Relaxed structures from a DFT study of these cases:
- 1-hexyne adsorbed on amorphous Si3N4 with 4.3 NH2 and 4.3 NH per nm²
- the reaction BuCCH → C6H9* + H* (by C-H scission, opening one of the surface's Si-N bonds; BuCCH = 1-hexyne) on amorphous Si3N4 with 4.3 NH2 and 4.3 NH per nm²
- the reaction N-H* + BuCCH → N-(BuCCH·H)* (BuCCH = 1-hexyne) on amorphous Si3N4 with 4.3 NH2 and 4.3 NH per nm²
- the reaction NH2* + BuCCH → C6H9* + NH3 (BuCCH = 1-hexyne) on amorphous Si3N4 with 4.3 NH2 and 4.3 NH per nm²
- the reaction BuCCH → C6H10* (in which the surface's Si-N bond parts; BuCCH = 1-hexyne) on amorphous Si3N4 with 4.3 NH2 and 4.3 NH per nm²

They can include metastable forms and reference structures, such as a clean host or a free molecule. Learned potentials proposed many of the starting structures, and made any amorphous part.

A slab (C6H38N46Si31), relaxed in r2SCAN+rVV10 with the first 39 atoms held:
121
Lattice="10.7284 0 0 0.5929 10.8538 0 0 0 30" pbc="T T F"
H 2.188 4.547 6
H 5.754 2.33 6.18
H 10.494 4.26 6.169
H 3.997 7.335 6.398
H 6.981 8.052 6.418
H 3.483 2.948 6.589
H 6.258 10.457 6.727
H 5.228 4.858 6.786
Si 1.007 4.578 6.898
H 1.956 8.568 7.009
H 10.335 1.802 7.178
N 3.734 6.919 7.282
Si 5.192 1.868 7.478
N 3.711 2.662 7.536
N 8.811 6.255 7.483
H 2.967 10.382 7.474
N 5.474 0.144 7.553
H 8.732 0.884 7.606
H 11.187 8.916 7.608
N 0.959 6.191 7.706
Si 7.428 7.49 7.714
N 8.138 0.096 7.828
Si 4.791 5.75 7.882
Si 2.231 7.385 7.867
N 10.335 8.554 8.019
N 1.193 3.546 8.276
Si 10.277 6.88 8.401
N 3.258 10.443 8.433
Si 10.619 2.415 8.501
N 6.178 6.616 8.522
Si 6.696 0.455 8.708
N 6.376 2.136 8.84
Si 2.89 3.427 8.774
Si 9.291 9.658 8.783
Si 8.696 4.95 8.914
N 7.897 8.588 8.904
N 9.094 3.269 8.985
N 3.942 4.813 9.137
N 2.371 7.853 9.543
Si 2.26 0.793 9.617
N 0.538 1.139 9.565
Si 3.487 9.26 9.628
Si 7.495 3.032 9.838
N 9.802 5.961 9.787
N 7.273 4.743 9.888
N 3.077 2.26 9.996
N 4.979 8.621 9.996
Si 6.637 8.919 10.039
Si 6.426 6.202 10.217
N 7.101 10.531 10.345
N 9.644 10.512 10.315
Si 3.92 5.096 10.822
N 3.425 10.556 10.809
Si 10.518 0.269 10.899
Si 1.968 7.062 11.098
N 7.034 7.595 11.107
N 5.015 6.28 11.25
N 2.294 5.341 11.267
Si 10.038 5.737 11.447
N 7.783 2.473 11.459
Si 8.423 10.324 11.512
Si 3.65 2.446 11.62
N 4.634 3.79 11.599
Si 4.706 7.942 11.617
N 0.963 9.685 11.616
N 10.528 4.11 11.829
N 0.386 7.045 11.76
N 3.035 7.991 12.138
N 4.738 1.269 12.238
N 10.47 1.353 12.275
Si 9.426 2.775 12.277
Si 4.378 10.706 12.265
Si 1.466 4.257 12.395
Si 10.646 8.566 12.412
N 8.973 8.857 12.375
Si 6.447 1.766 12.54
H 5.077 4.039 12.474
N 8.72 6.014 12.504
Si 7.928 7.508 12.548
N 2.22 2.69 12.578
N 5.247 9.275 12.594
Si 2.151 9.367 12.83
N 7.352 0.364 12.877
Si 1.261 1.398 13.232
H 8.596 5.326 13.238
N 2.939 10.834 13.316
H 5.844 9.147 13.402
H 8.073 10.809 13.791
N 6.211 2.807 13.877
N 9.001 3.201 13.911
N 0.871 8.793 13.878
N 1.602 4.96 13.962
N 7.07 7.661 14.044
H 1.227 5.889 14.092
H 6.89 3.495 14.163
H 5.315 2.865 14.331
H 6.454 6.915 14.34
H 8.582 2.44 14.439
H 9.844 3.464 14.413
H 1.015 8.071 14.571
H 1.369 4.357 14.739
N 0.787 1.828 14.838
H 7.629 7.973 14.827
H 10.672 1.378 15.177
H 10.258 9.988 15.162
H 4.073 9.09 15.332
H 6.393 9.979 15.333
H 4.642 0.435 15.445
H 1.521 1.664 15.517
C 9.493 10.505 15.716
C 5.643 10.429 15.991
C 8.03 0.252 16.298
C 4.539 9.418 16.262
H 6.648 1.804 16.374
H 4.934 8.538 16.776
H 3.754 9.846 16.892
C 6.957 0.95 16.988
C 5.74 0.052 17.262
H 5.032 0.611 17.882
H 7.342 1.354 17.93
H 6.656 10.041 17.851

A slab (C6H38N46Si31), relaxed in r2SCAN+rVV10 with the first 39 atoms held:
121
Lattice="10.7284 0 0 0.5929 10.8538 0 0 0 30" pbc="T T F"
H 2.188 4.547 6
H 5.754 2.33 6.18
H 10.494 4.26 6.169
H 3.997 7.335 6.398
H 6.981 8.052 6.418
H 3.483 2.948 6.589
H 6.258 10.457 6.727
H 5.228 4.858 6.786
Si 1.007 4.578 6.898
H 1.956 8.568 7.009
H 10.335 1.802 7.178
N 3.734 6.919 7.282
Si 5.192 1.868 7.478
N 3.711 2.662 7.536
N 8.811 6.255 7.483
H 2.967 10.382 7.474
N 5.474 0.144 7.553
H 8.732 0.884 7.606
H 11.187 8.916 7.608
N 0.959 6.191 7.706
Si 7.428 7.49 7.714
N 8.138 0.096 7.828
Si 4.791 5.75 7.882
Si 2.231 7.385 7.867
N 10.335 8.554 8.019
N 1.193 3.546 8.276
Si 10.277 6.88 8.401
N 3.258 10.443 8.433
Si 10.619 2.415 8.501
N 6.178 6.616 8.522
Si 6.696 0.455 8.708
N 6.376 2.136 8.84
Si 2.89 3.427 8.774
Si 9.291 9.658 8.783
Si 8.696 4.95 8.914
N 7.897 8.588 8.904
N 9.094 3.269 8.985
N 3.942 4.813 9.137
N 2.371 7.853 9.543
Si 2.225 0.795 9.614
N 0.511 1.107 9.6
Si 3.471 9.263 9.623
Si 7.502 3.031 9.83
N 9.803 5.966 9.786
N 7.267 4.738 9.881
N 3.058 2.259 9.997
N 4.977 8.668 9.99
Si 6.64 8.918 10.026
Si 6.403 6.187 10.202
N 7.135 10.53 10.331
N 9.722 10.407 10.369
Si 3.891 5.126 10.816
N 3.344 10.544 10.815
Si 10.551 0.208 11.036
Si 1.942 7.115 11.119
N 6.997 7.575 11.069
N 4.988 6.305 11.227
N 2.275 5.394 11.268
N 7.821 2.469 11.443
Si 10.037 5.767 11.449
Si 8.426 10.305 11.514
Si 3.664 2.483 11.606
N 4.633 3.83 11.575
Si 4.706 7.964 11.596
N 10.542 4.147 11.832
N 11.088 7.102 11.764
N 3.035 8.039 12.118
N 0.853 9.699 12.145
N 4.786 1.297 12.152
Si 4.411 10.751 12.204
N 10.53 1.411 12.287
Si 9.464 2.805 12.265
Si 1.474 4.316 12.411
N 8.826 8.837 12.369
Si 6.484 1.791 12.509
H 5.078 4.053 12.459
N 8.701 6.02 12.491
Si 7.827 7.47 12.533
N 2.26 2.764 12.598
Si 10.475 8.468 12.645
N 5.268 9.31 12.56
N 7.418 0.409 12.884
Si 2.304 9.39 13.004
Si 1.328 1.455 13.234
H 8.586 5.326 13.222
N 2.462 0.093 13.294
H 5.701 9.14 13.46
H 7.858 10.69 13.702
N 6.2 2.88 13.799
N 9.02 3.222 13.901
N 1.583 5.031 13.968
N 6.876 7.492 13.99
H 1.169 5.941 14.13
H 6.244 6.711 14.124
H 6.933 3.456 14.182
H 8.616 2.448 14.416
H 5.389 2.772 14.386
H 9.854 3.507 14.408
C 10.556 8.148 14.462
H 1.418 4.411 14.749
N 2.063 8.891 14.669
N 0.818 1.819 14.848
H 7.413 7.616 14.838
H 9.673 7.78 14.976
H 10.711 1.33 15.144
C 0.898 8.435 15.237
H 2.713 9.317 15.314
H 1.536 1.682 15.548
H 10.825 5.733 16.126
H 2.393 6.698 16.577
C 0.928 8.281 16.734
H 1.993 4.222 16.884
C 0.519 5.793 17.134
H 10.642 8.381 17.129
C 1.522 6.939 17.195
H 1.517 9.104 17.156
H 0.421 3.639 17.435
C 1.138 4.457 17.524
H 10.408 6.019 17.802
H 1.883 7.039 18.225
H 1.5 4.479 18.555

A slab (C6H38N46Si31), relaxed in r2SCAN+rVV10 with the first 39 atoms held:
121
Lattice="10.7284 0 0 0.5929 10.8538 0 0 0 30" pbc="T T F"
H 2.188 4.547 6
H 5.754 2.33 6.18
H 10.494 4.26 6.169
H 3.997 7.335 6.398
H 6.981 8.052 6.418
H 3.483 2.948 6.589
H 6.258 10.457 6.727
H 5.228 4.858 6.786
Si 1.007 4.578 6.898
H 1.956 8.568 7.009
H 10.335 1.802 7.178
N 3.734 6.919 7.282
Si 5.192 1.868 7.478
N 3.711 2.662 7.536
N 8.811 6.255 7.483
H 2.967 10.382 7.474
N 5.474 0.144 7.553
H 8.732 0.884 7.606
H 11.187 8.916 7.608
N 0.959 6.191 7.706
Si 7.428 7.49 7.714
N 8.138 0.096 7.828
Si 4.791 5.75 7.882
Si 2.231 7.385 7.867
N 10.335 8.554 8.019
N 1.193 3.546 8.276
Si 10.277 6.88 8.401
N 3.258 10.443 8.433
Si 10.619 2.415 8.501
N 6.178 6.616 8.522
Si 6.696 0.455 8.708
N 6.376 2.136 8.84
Si 2.89 3.427 8.774
Si 9.291 9.658 8.783
Si 8.696 4.95 8.914
N 7.897 8.588 8.904
N 9.094 3.269 8.985
N 3.942 4.813 9.137
N 2.371 7.853 9.543
Si 2.224 0.794 9.615
N 0.509 1.105 9.599
Si 3.474 9.262 9.62
Si 7.502 3.032 9.829
N 9.8 5.965 9.781
N 7.267 4.738 9.882
N 3.057 2.258 9.997
N 4.979 8.667 9.998
Si 6.644 8.916 10.031
Si 6.408 6.19 10.204
N 7.139 10.528 10.336
N 9.722 10.4 10.373
Si 3.893 5.13 10.817
N 3.345 10.541 10.814
Si 10.549 0.207 11.037
Si 1.941 7.116 11.118
N 7.014 7.574 11.07
N 4.991 6.31 11.231
N 2.278 5.397 11.272
N 7.822 2.469 11.441
Si 10.034 5.766 11.441
Si 8.43 10.298 11.523
Si 3.665 2.487 11.605
N 4.637 3.832 11.572
Si 4.696 7.966 11.605
N 11.083 7.103 11.74
N 10.54 4.145 11.813
N 4.791 1.301 12.147
N 3.026 8.04 12.131
N 0.85 9.703 12.15
Si 4.416 10.755 12.198
N 10.532 1.415 12.285
Si 9.466 2.808 12.258
Si 1.466 4.317 12.407
N 8.835 8.837 12.4
Si 6.488 1.792 12.507
H 5.085 4.055 12.454
N 8.704 6.016 12.492
Si 7.833 7.468 12.541
N 2.262 2.773 12.597
N 5.269 9.311 12.562
Si 10.488 8.456 12.65
N 7.419 0.41 12.886
Si 2.305 9.411 13.005
Si 1.33 1.463 13.233
H 8.592 5.318 13.219
N 2.47 0.111 13.286
H 5.686 9.139 13.469
H 7.865 10.699 13.71
N 6.205 2.876 13.801
N 9.027 3.232 13.893
N 1.535 5.016 13.969
N 6.884 7.489 14
H 6.931 3.463 14.18
H 1.094 5.91 14.158
H 6.297 6.681 14.172
H 8.626 2.464 14.42
H 5.382 2.785 14.373
H 9.857 3.536 14.394
C 10.639 8.032 14.447
N 2.062 8.97 14.676
H 1.446 4.385 14.752
H 7.413 7.689 14.839
N 0.822 1.807 14.852
H 9.825 7.493 14.927
H 10.69 1.352 15.126
C 0.968 8.355 15.227
H 2.682 9.436 15.32
H 1.528 1.613 15.551
H 2.937 6.516 15.599
H 4.72 5.21 16.743
C 2.935 6.448 16.69
C 1.011 8.132 16.721
H 2.261 5.619 16.938
H 5.031 6.939 16.908
H 10.995 7.373 16.973
H 3.101 8.545 17.116
C 4.341 6.136 17.181
H 0.683 9.059 17.21
C 2.379 7.736 17.282
H 4.376 6.03 18.269
H 2.296 7.641 18.37

A slab (C6H38N46Si31), relaxed in r2SCAN+rVV10 with the first 39 atoms held:
121
Lattice="10.7284 0 0 0.5929 10.8538 0 0 0 30" pbc="T T F"
H 2.188 4.547 6
H 5.754 2.33 6.18
H 10.494 4.26 6.169
H 3.997 7.335 6.398
H 6.981 8.052 6.418
H 3.483 2.948 6.589
H 6.258 10.457 6.727
H 5.228 4.858 6.786
Si 1.007 4.578 6.898
H 1.956 8.568 7.009
H 10.335 1.802 7.178
N 3.734 6.919 7.282
Si 5.192 1.868 7.478
N 3.711 2.662 7.536
N 8.811 6.255 7.483
H 2.967 10.382 7.474
N 5.474 0.144 7.553
H 8.732 0.884 7.606
H 11.187 8.916 7.608
N 0.959 6.191 7.706
Si 7.428 7.49 7.714
N 8.138 0.096 7.828
Si 4.791 5.75 7.882
Si 2.231 7.385 7.867
N 10.335 8.554 8.019
N 1.193 3.546 8.276
Si 10.277 6.88 8.401
N 3.258 10.443 8.433
Si 10.619 2.415 8.501
N 6.178 6.616 8.522
Si 6.696 0.455 8.708
N 6.376 2.136 8.84
Si 2.89 3.427 8.774
Si 9.291 9.658 8.783
Si 8.696 4.95 8.914
N 7.897 8.588 8.904
N 9.094 3.269 8.985
N 3.942 4.813 9.137
N 2.371 7.853 9.543
Si 2.224 0.794 9.616
N 0.51 1.107 9.6
Si 3.476 9.262 9.619
Si 7.505 3.03 9.831
N 9.798 5.966 9.777
N 7.269 4.738 9.885
N 3.058 2.258 9.997
N 4.979 8.666 10.001
Si 6.644 8.916 10.033
Si 6.409 6.191 10.205
N 7.14 10.527 10.337
N 9.725 10.404 10.374
Si 3.902 5.125 10.819
N 3.347 10.539 10.812
Si 10.555 0.21 11.044
Si 1.942 7.113 11.121
N 7.017 7.573 11.069
N 4.993 6.31 11.233
N 2.291 5.393 11.294
N 7.83 2.462 11.442
Si 10.024 5.766 11.433
Si 8.434 10.298 11.523
Si 3.676 2.489 11.601
N 4.657 3.828 11.562
Si 4.694 7.966 11.609
N 11.079 7.096 11.732
N 10.527 4.145 11.797
N 3.023 8.034 12.141
N 0.847 9.694 12.141
N 4.792 1.298 12.15
Si 4.412 10.755 12.201
N 10.56 1.413 12.297
Si 9.477 2.79 12.266
H 5.117 4.035 12.445
Si 1.438 4.3 12.389
N 8.835 8.836 12.402
Si 6.494 1.788 12.508
N 8.703 6.017 12.492
Si 7.83 7.469 12.543
N 2.278 2.793 12.596
Si 10.488 8.45 12.645
N 5.27 9.311 12.564
N 7.425 0.408 12.889
Si 2.296 9.412 13.003
H 8.556 5.305 13.198
N 2.462 0.101 13.28
Si 1.371 1.483 13.277
H 5.649 9.135 13.487
H 7.866 10.693 13.71
N 6.212 2.899 13.786
N 9.059 3.238 13.902
N 1.29 4.885 14.015
N 6.886 7.479 14.003
H 0.903 5.819 14.14
H 7.003 3.38 14.192
H 6.352 6.641 14.204
H 9.847 3.725 14.321
H 5.466 2.702 14.436
C 10.651 8.001 14.437
H 8.829 2.448 14.495
H 2.149 4.829 14.549
N 2.046 8.996 14.678
H 7.404 7.74 14.833
N 1.047 1.833 14.926
H 9.859 7.418 14.901
H 0.865 2.806 15.136
C 0.974 8.333 15.22
H 2.635 9.504 15.32
H 0.403 1.233 15.421
H 3.061 6.647 15.452
H 4.878 5.292 16.508
C 3.049 6.47 16.532
H 2.403 5.602 16.706
C 1.048 8.056 16.703
H 5.126 7.015 16.807
H 11.064 7.261 16.937
C 4.463 6.169 17.01
H 3.123 8.538 17.097
C 2.442 7.687 17.218
H 0.7 8.949 17.238
H 4.489 5.979 18.086
H 2.382 7.511 18.297

A slab (H28N46Si31), relaxed in r2SCAN+rVV10 with the first 39 atoms held:
105
Lattice="10.7284 0 0 0.5929 10.8538 0 0 0 30" pbc="T T F"
H 2.188 4.547 6
H 5.754 2.33 6.18
H 10.494 4.26 6.169
H 3.997 7.335 6.398
H 6.981 8.052 6.418
H 3.483 2.948 6.589
H 6.258 10.457 6.727
H 5.228 4.858 6.786
Si 1.007 4.578 6.898
H 1.956 8.568 7.009
H 10.335 1.802 7.178
N 3.734 6.919 7.282
Si 5.192 1.868 7.478
N 3.711 2.662 7.536
N 8.811 6.255 7.483
H 2.967 10.382 7.474
N 5.474 0.144 7.553
H 8.732 0.884 7.606
H 11.187 8.916 7.608
N 0.959 6.191 7.706
Si 7.428 7.49 7.714
N 8.138 0.096 7.828
Si 4.791 5.75 7.882
Si 2.231 7.385 7.867
N 10.335 8.554 8.019
N 1.193 3.546 8.276
Si 10.277 6.88 8.401
N 3.258 10.443 8.433
Si 10.619 2.415 8.501
N 6.178 6.616 8.522
Si 6.696 0.455 8.708
N 6.376 2.136 8.84
Si 2.89 3.427 8.774
Si 9.291 9.658 8.783
Si 8.696 4.95 8.914
N 7.897 8.588 8.904
N 9.094 3.269 8.985
N 3.942 4.813 9.137
N 2.371 7.853 9.543
Si 2.255 0.796 9.612
N 0.534 1.143 9.567
Si 3.473 9.262 9.639
Si 7.492 3.033 9.843
N 9.797 5.969 9.789
N 7.276 4.75 9.899
N 3.076 2.261 9.994
N 4.974 8.641 9.992
Si 6.623 8.929 10.009
Si 6.405 6.203 10.218
N 7.101 10.532 10.34
N 9.648 10.519 10.304
Si 3.915 5.084 10.821
N 3.396 10.565 10.811
Si 10.522 0.264 10.9
Si 1.999 7.075 11.111
N 6.942 7.638 11.145
N 4.995 6.275 11.227
N 2.299 5.344 11.274
N 7.771 2.462 11.465
Si 10.056 5.749 11.45
Si 8.432 10.297 11.488
Si 3.641 2.437 11.62
N 4.633 3.779 11.61
Si 4.777 7.948 11.632
N 0.957 9.678 11.617
N 10.53 4.11 11.815
N 0.412 7.047 11.758
N 3.075 8.022 12.14
N 4.719 1.245 12.226
N 10.45 1.351 12.277
Si 9.423 2.785 12.27
N 8.963 8.822 12.317
Si 4.325 10.7 12.278
Si 1.464 4.259 12.395
Si 10.638 8.556 12.413
Si 6.425 1.742 12.529
H 5.026 4.055 12.501
N 8.758 6.041 12.526
N 2.209 2.684 12.575
Si 7.895 7.489 12.563
N 5.222 9.285 12.694
H 6.186 9.574 12.832
N 7.271 0.285 12.858
Si 2.133 9.356 12.85
H 8.511 5.27 13.14
Si 1.244 1.399 13.23
N 2.907 10.833 13.327
H 8.154 10.839 13.775
N 6.22 2.738 13.904
N 8.986 3.257 13.883
N 0.844 8.796 13.876
N 1.604 4.966 13.956
N 6.974 7.413 14
H 6.788 3.549 14.089
H 1.304 5.922 14.072
H 6.22 8.038 14.233
H 8.45 2.59 14.425
H 5.318 2.767 14.351
H 9.823 3.481 14.413
H 0.941 8.13 14.629
H 1.349 4.393 14.748
N 0.759 1.846 14.831
H 7.403 7.009 14.817
H 10.693 1.32 15.173
H 1.509 1.737 15.503

A slab (C6H38N46Si31), relaxed in r2SCAN+rVV10 with the first 39 atoms held:
121
Lattice="10.7284 0 0 0.5929 10.8538 0 0 0 30" pbc="T T F"
H 2.188 4.547 6
H 5.754 2.33 6.18
H 10.494 4.26 6.169
H 3.997 7.335 6.398
H 6.981 8.052 6.418
H 3.483 2.948 6.589
H 6.258 10.457 6.727
H 5.228 4.858 6.786
Si 1.007 4.578 6.898
H 1.956 8.568 7.009
H 10.335 1.802 7.178
N 3.734 6.919 7.282
Si 5.192 1.868 7.478
N 3.711 2.662 7.536
N 8.811 6.255 7.483
H 2.967 10.382 7.474
N 5.474 0.144 7.553
H 8.732 0.884 7.606
H 11.187 8.916 7.608
N 0.959 6.191 7.706
Si 7.428 7.49 7.714
N 8.138 0.096 7.828
Si 4.791 5.75 7.882
Si 2.231 7.385 7.867
N 10.335 8.554 8.019
N 1.193 3.546 8.276
Si 10.277 6.88 8.401
N 3.258 10.443 8.433
Si 10.619 2.415 8.501
N 6.178 6.616 8.522
Si 6.696 0.455 8.708
N 6.376 2.136 8.84
Si 2.89 3.427 8.774
Si 9.291 9.658 8.783
Si 8.696 4.95 8.914
N 7.897 8.588 8.904
N 9.094 3.269 8.985
N 3.942 4.813 9.137
N 2.371 7.853 9.543
Si 2.23 0.799 9.612
N 0.518 1.114 9.602
Si 3.465 9.267 9.632
Si 7.5 3.03 9.832
N 9.801 5.98 9.792
N 7.272 4.739 9.884
N 3.059 2.264 10.003
N 4.978 8.676 9.975
Si 6.636 8.929 10.019
Si 6.4 6.186 10.203
N 7.14 10.538 10.321
N 9.739 10.423 10.36
Si 3.889 5.113 10.817
N 3.341 10.553 10.817
Si 10.57 0.207 11.04
Si 1.957 7.103 11.119
N 6.953 7.594 11.088
N 4.987 6.291 11.216
N 2.272 5.377 11.276
N 7.811 2.46 11.446
Si 10.027 5.768 11.454
Si 8.434 10.323 11.492
Si 3.652 2.48 11.618
N 4.631 3.821 11.584
Si 4.74 7.959 11.579
N 10.524 4.145 11.823
N 11.109 7.079 11.817
N 3.064 8.026 12.072
N 4.769 1.291 12.169
N 0.882 9.691 12.167
Si 4.388 10.748 12.224
N 10.519 1.409 12.29
Si 9.452 2.8 12.264
N 8.846 8.833 12.288
Si 1.45 4.308 12.417
Si 6.471 1.776 12.515
H 5.077 4.054 12.464
N 8.685 6.03 12.481
Si 7.828 7.492 12.532
N 2.247 2.767 12.616
Si 10.483 8.481 12.601
N 5.262 9.314 12.561
N 7.409 0.393 12.88
Si 2.358 9.332 13.036
Si 1.311 1.442 13.247
H 8.561 5.339 13.213
N 2.428 0.086 13.306
H 5.672 9.154 13.474
H 7.8 10.644 13.667
N 6.202 2.849 13.82
N 9.015 3.228 13.897
N 1.474 5.019 13.993
N 6.939 7.577 14.018
H 6.914 3.469 14.174
H 0.846 5.79 14.185
H 6.227 6.874 14.179
H 8.601 2.472 14.43
H 5.376 2.769 14.387
H 9.84 3.539 14.402
C 10.324 8.207 14.425
H 2.263 7.604 14.626
N 2.391 8.606 14.578
H 1.455 4.352 14.754
H 7.563 7.598 14.816
N 0.797 1.773 14.868
H 10.619 1.398 15.112
H 1.933 9.06 15.353
H 9.121 10.711 15.494
H 1.47 1.499 15.573
C 9.978 8.212 15.591
H 7.458 1.947 16.368
H 7.719 10.338 16.479
C 8.737 10.747 16.519
C 8.097 1.335 17.007
H 9.095 1.784 17.015
C 9.576 8.373 16.977
H 8.561 7.981 17.122
C 9.602 9.854 17.399
H 10.638 10.213 17.374
H 10.227 7.788 17.636
H 7.705 1.397 18.025
H 9.269 9.92 18.44

A slab (C6H35N45Si31), relaxed in r2SCAN+rVV10 with the first 39 atoms held:
117
Lattice="10.7284 0 0 0.5929 10.8538 0 0 0 30" pbc="T T F"
H 2.188 4.547 6
H 5.754 2.33 6.18
H 10.494 4.26 6.169
H 3.997 7.335 6.398
H 6.981 8.052 6.418
H 3.483 2.948 6.589
H 6.258 10.457 6.727
H 5.228 4.858 6.786
Si 1.007 4.578 6.898
H 1.956 8.568 7.009
H 10.335 1.802 7.178
N 3.734 6.919 7.282
Si 5.192 1.868 7.478
N 3.711 2.662 7.536
N 8.811 6.255 7.483
H 2.967 10.382 7.474
N 5.474 0.144 7.553
H 8.732 0.884 7.606
H 11.187 8.916 7.608
N 0.959 6.191 7.706
Si 7.428 7.49 7.714
N 8.138 0.096 7.828
Si 4.791 5.75 7.882
Si 2.231 7.385 7.867
N 10.335 8.554 8.019
N 1.193 3.546 8.276
Si 10.277 6.88 8.401
N 3.258 10.443 8.433
Si 10.619 2.415 8.501
N 6.178 6.616 8.522
Si 6.696 0.455 8.708
N 6.376 2.136 8.84
Si 2.89 3.427 8.774
Si 9.291 9.658 8.783
Si 8.696 4.95 8.914
N 7.897 8.588 8.904
N 9.094 3.269 8.985
N 3.942 4.813 9.137
N 2.371 7.853 9.543
Si 2.261 0.795 9.617
N 0.538 1.134 9.561
Si 3.485 9.261 9.629
Si 7.498 3.028 9.837
N 9.796 5.968 9.784
N 7.274 4.739 9.892
N 3.074 2.263 10.002
N 4.979 8.626 10.001
Si 6.638 8.917 10.039
Si 6.423 6.198 10.215
N 7.103 10.53 10.346
N 9.647 10.514 10.318
Si 3.919 5.095 10.823
N 3.426 10.56 10.809
Si 10.529 0.259 10.9
Si 1.962 7.065 11.1
N 7.036 7.588 11.097
N 5.012 6.283 11.248
N 2.292 5.34 11.263
Si 10.032 5.741 11.44
N 7.794 2.456 11.456
Si 8.425 10.333 11.512
Si 3.652 2.45 11.629
N 4.63 3.793 11.605
Si 4.7 7.944 11.615
N 0.963 9.671 11.615
N 10.52 4.107 11.785
N 11.109 7.044 11.761
N 3.033 7.986 12.146
N 4.74 1.271 12.25
N 10.492 1.35 12.27
Si 9.444 2.766 12.268
Si 4.376 10.706 12.266
Si 1.439 4.253 12.372
Si 10.634 8.566 12.428
N 8.956 8.856 12.378
Si 6.458 1.774 12.542
H 5.103 4.01 12.478
N 8.725 6.018 12.508
Si 7.916 7.503 12.541
N 2.216 2.702 12.59
N 5.26 9.277 12.588
Si 2.14 9.358 12.847
N 7.388 0.386 12.898
Si 1.275 1.388 13.244
H 8.566 5.317 13.222
N 2.938 10.825 13.318
H 5.755 9.117 13.459
H 7.886 10.681 13.733
N 6.226 2.896 13.817
N 9.076 3.208 13.91
N 0.857 8.797 13.877
N 1.375 4.922 13.967
H 1.328 5.931 14.032
N 7.024 7.612 14.032
H 7.043 3.364 14.19
H 6.39 6.845 14.226
H 9.889 3.672 14.31
H 8.876 2.412 14.507
H 5.512 2.701 14.502
H 2.049 4.555 14.623
H 0.94 8.16 14.655
H 7.61 7.752 14.845
C 0.852 1.765 14.976
H 10.592 4.61 16.033
C 0.673 2.029 16.146
H 1.324 6.456 16.794
H 10.371 6.991 16.765
C 10.625 4.858 17.096
C 11.069 6.305 17.249
C 0.478 2.408 17.534
H 1.861 4.058 17.471
H 9.608 4.734 17.487
H 10.164 2.228 17.821
C 0.831 3.882 17.799
H 1.088 1.761 18.172
H 0.419 6.598 18.299
H 0.811 4.057 18.88

A slab (C6H38N46Si31), relaxed in r2SCAN+rVV10 with the first 39 atoms held:
121
Lattice="10.7284 0 0 0.5929 10.8538 0 0 0 30" pbc="T T F"
H 2.188 4.547 6
H 5.754 2.33 6.18
H 10.494 4.26 6.169
H 3.997 7.335 6.398
H 6.981 8.052 6.418
H 3.483 2.948 6.589
H 6.258 10.457 6.727
H 5.228 4.858 6.786
Si 1.007 4.578 6.898
H 1.956 8.568 7.009
H 10.335 1.802 7.178
N 3.734 6.919 7.282
Si 5.192 1.868 7.478
N 3.711 2.662 7.536
N 8.811 6.255 7.483
H 2.967 10.382 7.474
N 5.474 0.144 7.553
H 8.732 0.884 7.606
H 11.187 8.916 7.608
N 0.959 6.191 7.706
Si 7.428 7.49 7.714
N 8.138 0.096 7.828
Si 4.791 5.75 7.882
Si 2.231 7.385 7.867
N 10.335 8.554 8.019
N 1.193 3.546 8.276
Si 10.277 6.88 8.401
N 3.258 10.443 8.433
Si 10.619 2.415 8.501
N 6.178 6.616 8.522
Si 6.696 0.455 8.708
N 6.376 2.136 8.84
Si 2.89 3.427 8.774
Si 9.291 9.658 8.783
Si 8.696 4.95 8.914
N 7.897 8.588 8.904
N 9.094 3.269 8.985
N 3.942 4.813 9.137
N 2.371 7.853 9.543
Si 2.253 0.795 9.613
N 0.533 1.142 9.568
Si 3.474 9.262 9.638
Si 7.493 3.032 9.844
N 9.797 5.968 9.789
N 7.277 4.75 9.9
N 3.076 2.259 9.992
N 4.975 8.64 9.989
Si 6.624 8.931 10.009
Si 6.406 6.203 10.218
N 7.1 10.533 10.34
N 9.647 10.516 10.306
Si 3.916 5.082 10.821
N 3.393 10.562 10.812
Si 10.519 0.267 10.902
Si 2.003 7.07 11.109
N 6.94 7.64 11.148
N 4.995 6.274 11.227
N 2.3 5.339 11.274
Si 10.055 5.746 11.45
N 7.775 2.462 11.464
Si 8.428 10.298 11.493
Si 3.641 2.437 11.618
N 4.634 3.777 11.604
Si 4.781 7.948 11.629
N 0.955 9.681 11.622
N 10.527 4.108 11.817
N 0.415 7.041 11.756
N 3.077 8.019 12.138
N 4.717 1.246 12.225
N 10.449 1.349 12.282
Si 9.422 2.783 12.274
N 8.968 8.82 12.32
Si 4.326 10.701 12.278
Si 1.464 4.254 12.395
Si 10.64 8.548 12.404
Si 6.425 1.738 12.527
H 5.043 4.051 12.489
N 8.761 6.044 12.529
N 2.209 2.68 12.571
Si 7.895 7.491 12.567
N 5.221 9.285 12.69
Si 2.138 9.355 12.842
H 6.183 9.576 12.848
N 7.255 0.276 12.859
H 8.492 5.272 13.131
Si 1.242 1.4 13.239
N 2.906 10.831 13.329
H 7.615 0.05 13.778
N 6.217 2.748 13.893
N 8.985 3.24 13.892
N 0.854 8.775 13.877
N 1.603 4.952 13.96
N 6.969 7.403 14
H 6.828 3.524 14.093
H 1.275 5.897 14.09
H 6.203 8.021 14.219
H 5.302 2.825 14.307
H 8.53 2.521 14.445
H 9.816 3.522 14.401
H 0.985 8.06 14.579
H 1.36 4.36 14.744
N 0.771 1.854 14.837
H 7.431 7.074 14.834
H 10.303 10.039 15.13
H 10.651 1.422 15.186
H 4.193 9.033 15.341
H 4.758 0.379 15.408
H 6.515 9.928 15.354
H 1.503 1.705 15.521
C 9.549 10.578 15.679
C 5.751 10.391 15.986
C 8.092 0.323 16.271
C 4.641 9.389 16.27
H 6.671 1.839 16.37
H 5.025 8.525 16.82
H 3.846 9.837 16.871
C 7.011 0.991 16.976
C 5.823 0.055 17.254
H 5.094 0.6 17.864
H 7.394 1.399 17.916
H 6.764 10.064 17.857
